Monoclinic La3POS2 from first principles

La3POS2 was built from La3NOS2 (C2/m; itself a constructed crystal) by replacing N by P.

The geometry is from r2SCAN (VASP, 520 eV cutoff) under symmetry constraints. Single-point runs followed with the hybrid HSE06 (VASP). Values from PBEsol (VASP) follow a separate relaxation.

Computing times, on virtual CPUs of a shared Intel Xeon server
Method | k-points | One run
r2SCAN (VASP) | 6×6×3 | 9.4 min on 16 CPUs
PBEsol (VASP) | 6×6×3 | 5.1 min on 8 CPUs
HSE06 (VASP) | 3×3×2 | 6.6 min on 16 CPUs
One run is the wall time to compute the 14-atom cell from scratch, at fixed geometry with those k-points, plus any analysis of its bands, orbitals and charges, which differs between methods.

The cell's proportions changed by 22% as it relaxed. The formation energy's elemental references include orthorhombic P and the S8 molecule.

The crystal is monoclinic, C2/m (No. 12), with a = 18.367 Å, b = 4.145 Å, c = 10.432 Å, β = 106.0°. Its sites are P 4i (0.0913, 0, 0.7724); O 4i (0.5383, 0, 0.1425); S 4i (0.1971, 0, 0.1579), 4i (0.3430, 0, 0.5348); La 4i (0.0673, 0, 0.2746), 4i (0.2151, 0, 0.6690), 4i (0.4018, 0, 0.0386).

Property | Method and value
Band gap (eV) | r2SCAN gives 1.20, HSE06 gives 1.63, PBEsol gives 0.78
Formation energy (eV/atom) | r2SCAN gives −2.508, PBEsol gives −2.215
Volume per atom (Å³) | r2SCAN gives 27.27, PBEsol gives 26.22
Harmonic-mean electron mass (m_e) | r2SCAN gives 1.172, PBEsol gives 1.171

In r2SCAN the gap is nearly direct; the valence edge is mainly P p and La d; the conduction edge is mainly La d. The machine-learned potential MACE-MPA-0+D3(BJ) has no result, as it relaxes the crystal to another structure.